Relaxed crystal structures

Fe4Cl13 (P-1), relaxed in r2SCAN+rVV10:
{"group": "P-1", "cell": {"a": 6.061, "b": 6.062, "c": 13.31, "alpha": 85.95, "beta": 80.79, "gamma": 60.03}, "sites": [["Fe", "2i", 0.0782, 0.4893, 0.2804], ["Fe", "2i", 0.4169, 0.8278, 0.2801], ["Cl", "1a", 0, 0, 0], ["Cl", "2i", 0.0634, 0.1616, 0.3842], ["Cl", "2i", 0.1398, 0.8009, 0.1775], ["Cl", "2i", 0.2181, 0.4799, 0.8254], ["Cl", "2i", 0.2914, 0.1924, 0.6157], ["Cl", "2i", 0.3525, 0.5196, 0.382], ["Cl", "2i", 0.4217, 0.1603, 0.1747]]}

CuFeCl6 (R3), relaxed in r2SCAN+rVV10:
{"group": "R3", "cell": {"a": 5.995, "c": 17.144}, "sites": [["Fe", "3a", 0, 0, 0.3333], ["Cu", "3a", 0, 0, 0.666], ["Cl", "9b", 0.3581, 0.0052, 0.0781], ["Cl", "9b", 0.6445, 0.0034, 0.9209]]}

CuFeCl6 (P2/m), relaxed in r2SCAN+rVV10:
{"group": "P2/m", "cell": {"a": 6.009, "b": 10.377, "c": 6.071, "beta": 108.55}, "sites": [["Cu", "2i", 0, 0.1644, 0], ["Fe", "2j", 0.5, 0.3309, 0], ["Cl", "2m", 0.2204, 0, 0.2287], ["Cl", "2n", 0.712, 0.5, 0.2455], ["Cl", "4o", 0.2484, 0.3195, 0.2315], ["Cl", "4o", 0.7565, 0.1749, 0.2334]]}

AgFeCl6 (P2/m), relaxed in r2SCAN+rVV10:
{"group": "P2/m", "cell": {"a": 6.196, "b": 10.668, "c": 6.068, "beta": 109.67}, "sites": [["Ag", "2i", 0, 0.1683, 0], ["Fe", "2j", 0.5, 0.3351, 0], ["Cl", "2m", 0.2352, 0, 0.2535], ["Cl", "2n", 0.7166, 0.5, 0.2436], ["Cl", "4o", 0.2652, 0.3307, 0.2388], ["Cl", "4o", 0.7455, 0.182, 0.242]]}

AgFeCl6 (P-1), relaxed in r2SCAN+rVV10:
{"group": "P-1", "cell": {"a": 6.186, "b": 10.675, "c": 6.733, "alpha": 105.34, "beta": 117.48, "gamma": 89.92}, "sites": [["Ag", "2i", -0.0007, 0.1693, 0.001], ["Fe", "2i", 0.4978, 0.3353, -0.0009], ["Cl", "2i", 0.2802, 0.0411, 0.2495], ["Cl", "2i", 0.7609, 0.5391, 0.2406], ["Cl", "2i", 0.3067, 0.3719, 0.2414], ["Cl", "2i", 0.31, 0.7106, 0.2432], ["Cl", "2i", 0.7845, 0.2226, 0.2421], ["Cl", "2i", 0.7911, 0.858, 0.2439]]}

AgFeCl6 (P-1), relaxed in r2SCAN+rVV10:
{"group": "P-1", "cell": {"a": 6.183, "b": 10.699, "c": 7.061, "alpha": 120.57, "beta": 107.27, "gamma": 89.79}, "sites": [["Ag", "2i", -0.0016, 0.169, -0.0014], ["Fe", "2i", 0.4996, 0.3351, -0.0008], ["Cl", "2i", 0.2393, 0.0828, 0.2448], ["Cl", "2i", 0.7212, 0.5792, 0.2389], ["Cl", "2i", 0.2653, 0.411, 0.2378], ["Cl", "2i", 0.2741, 0.755, 0.2484], ["Cl", "2i", 0.7497, 0.2667, 0.2458], ["Cl", "2i", 0.7486, 0.8986, 0.2428]]}

CuFeCl6 (P2/c), relaxed in r2SCAN+rVV10:
{"group": "P2/c", "cell": {"a": 6.064, "b": 10.378, "c": 6, "beta": 108.54}, "sites": [["Cu", "2e", 0, 0.0816, 0.25], ["Fe", "2e", 0, 0.4143, 0.25], ["Cl", "4g", 0.2363, 0.2461, 0.4686], ["Cl", "4g", 0.2279, 0.0726, 0.0019], ["Cl", "4g", 0.2379, 0.4282, 0.0025]]}

CuFeCl6 (P2/c), relaxed in r2SCAN+rVV10:
{"group": "P2/c", "cell": {"a": 6.213, "b": 9.987, "c": 6.357, "beta": 111.34}, "sites": [["Cu", "2e", 0, 0.0768, 0.25], ["Fe", "2e", 0, 0.4186, 0.25], ["Cl", "4g", 0.2361, 0.2377, 0.4469], ["Cl", "4g", 0.2303, 0.0761, -0.0576], ["Cl", "4g", 0.2344, 0.4287, 0.0147]]}
